Relaxed structures: Fd-3m Si(111) on P3221 CaIr2P2(0001)

6 cells of Si(111) on 2 of CaIr2P2(0001), with [1-21] along [2-1-10]; the film is strained by −0.9% and −0.9% in the plane and +0.5% along its normal. The learned potential PET-MAD placed the film on the substrate, for up to three pairs of terminations. DFT then relaxed up to 6 Å on each side of the interface, with the rest of the substrate held and the rest of the film rigid, and the same atoms of each slab alone.

The strained slab of Fd-3m Si(111) alone (H6Si96), relaxed in r2SCAN+rVV10:
102
Lattice="-3.2948 5.7067 0 -9.8844 -5.7067 0 0 0 38.4" pbc="T T F"
Si -8.671 -3.754 7.133
Si -11.966 -1.851 7.138
Si -5.376 -1.851 7.138
Si -8.671 0.051 7.136
Si -2.082 0.052 7.135
Si -5.376 1.954 7.135
Si -10.868 -3.752 7.768
Si -7.573 -1.852 7.768
Si -10.867 0.052 7.768
Si -4.279 0.053 7.768
Si -7.573 1.954 7.768
Si -4.279 3.858 7.768
Si -10.872 -3.756 10.142
Si -7.576 -1.854 10.141
Si -10.871 0.048 10.142
Si -4.283 0.049 10.142
Si -7.577 1.951 10.142
Si -4.283 3.854 10.142
Si -9.773 -1.854 10.929
Si -13.068 0.05 10.929
Si -6.48 0.049 10.929
Si -9.774 1.95 10.929
Si -3.185 1.952 10.929
Si -6.48 3.854 10.929
Si -9.774 -1.855 13.291
Si -13.069 0.047 13.291
Si -6.48 0.047 13.291
Si -9.774 1.949 13.291
Si -3.185 1.949 13.291
Si -6.48 3.852 13.291
Si -8.676 -3.757 14.089
Si -11.971 -1.855 14.089
Si -5.381 -1.855 14.089
Si -8.676 0.048 14.089
Si -2.087 0.048 14.089
Si -5.381 1.95 14.089
Si -8.676 -3.757 16.442
Si -11.971 -1.855 16.442
Si -5.381 -1.855 16.442
Si -8.676 0.047 16.442
Si -2.087 0.047 16.442
Si -5.381 1.949 16.442
Si -10.873 -3.757 17.241
Si -7.578 -1.855 17.241
Si -10.873 0.048 17.241
Si -4.283 0.048 17.241
Si -7.578 1.95 17.241
Si -4.283 3.852 17.241
Si -10.873 -3.757 19.594
Si -7.578 -1.855 19.594
Si -10.873 0.047 19.594
Si -4.283 0.047 19.594
Si -7.578 1.949 19.594
Si -4.283 3.852 19.594
Si -9.774 -1.855 20.393
Si -13.069 0.048 20.393
Si -6.48 0.048 20.393
Si -9.774 1.95 20.393
Si -3.185 1.95 20.393
Si -6.48 3.852 20.393
Si -9.774 -1.855 22.746
Si -13.069 0.047 22.746
Si -6.48 0.047 22.746
Si -9.774 1.949 22.746
Si -3.185 1.949 22.746
Si -6.48 3.852 22.746
Si -8.676 -3.757 23.545
Si -11.971 -1.855 23.545
Si -5.381 -1.855 23.545
Si -8.676 0.048 23.545
Si -2.087 0.048 23.545
Si -5.381 1.95 23.545
Si -8.67 -3.754 25.892
Si -11.965 -1.852 25.892
Si -5.375 -1.852 25.892
Si -8.67 0.05 25.892
Si -2.08 0.05 25.892
Si -5.375 1.953 25.892
Si -10.866 -3.754 26.686
Si -7.571 -1.852 26.686
Si -10.866 0.05 26.686
Si -4.276 0.05 26.686
Si -7.571 1.953 26.686
Si -4.276 3.855 26.686
Si -10.862 -3.754 29.033
Si -7.567 -1.852 29.033
Si -10.862 0.05 29.033
Si -4.272 0.05 29.033
Si -7.567 1.952 29.033
Si -4.272 3.855 29.033
Si -9.763 -1.852 29.804
Si -13.058 0.05 29.804
Si -6.468 0.05 29.804
Si -9.763 1.952 29.804
Si -3.173 1.952 29.804
Si -6.468 3.854 29.804
H -9.76 -1.85 31.298
H -13.055 0.052 31.298
H -6.465 0.052 31.298
H -9.76 1.955 31.298
H -3.171 1.955 31.298
H -6.465 3.857 31.298
